Relaxed crystal structures

Ho4Ir7Ge6 (Im-3m), relaxed in r2SCAN:
{"group": "Im-3m", "cell": {"a": 8.325}, "sites": [["Ho", "8c", 0.25, 0.25, 0.25], ["Ir", "2a", 0, 0, 0], ["Ir", "12d", 0.25, 0, 0.5], ["Ge", "12e", 0.3186, 0, 0]]}

Er4Rh7Ge6 (Im-3m), relaxed in r2SCAN:
{"group": "Im-3m", "cell": {"a": 8.296}, "sites": [["Er", "8c", 0.25, 0.25, 0.25], ["Rh", "2a", 0, 0, 0], ["Rh", "12d", 0.25, 0, 0.5], ["Ge", "12e", 0.3208, 0, 0]]}

Sc4Ir7Ge6 (Im-3m), relaxed in r2SCAN:
{"group": "Im-3m", "cell": {"a": 8.147}, "sites": [["Sc", "8c", 0.25, 0.25, 0.25], ["Ir", "2a", 0, 0, 0], ["Ir", "12d", 0.25, 0, 0.5], ["Ge", "12e", 0.313, 0, 0]]}

Dy4Ir7Ge6 (Im-3m), relaxed in r2SCAN:
{"group": "Im-3m", "cell": {"a": 8.346}, "sites": [["Dy", "8c", 0.25, 0.25, 0.25], ["Ir", "2a", 0, 0, 0], ["Ir", "12d", 0.25, 0, 0.5], ["Ge", "12e", 0.3194, 0, 0]]}

Tm4Ir7Ge6 (Im-3m), relaxed in r2SCAN:
{"group": "Im-3m", "cell": {"a": 8.287}, "sites": [["Tm", "8c", 0.25, 0.25, 0.25], ["Ir", "2a", 0, 0, 0], ["Ir", "12d", 0.25, 0, 0.5], ["Ge", "12e", 0.3173, 0, 0]]}

Dy4Rh7Ge6 (Im-3m), relaxed in r2SCAN:
{"group": "Im-3m", "cell": {"a": 8.34}, "sites": [["Dy", "8c", 0.25, 0.25, 0.25], ["Rh", "2a", 0, 0, 0], ["Rh", "12d", 0.25, 0, 0.5], ["Ge", "12e", 0.3226, 0, 0]]}

Sc4Co7Ge6 (Im-3m), relaxed in r2SCAN:
{"group": "Im-3m", "cell": {"a": 7.806}, "sites": [["Sc", "8c", 0.25, 0.25, 0.25], ["Co", "2a", 0, 0, 0], ["Co", "12d", 0.25, 0, 0.5], ["Ge", "12e", 0.3155, 0, 0]]}
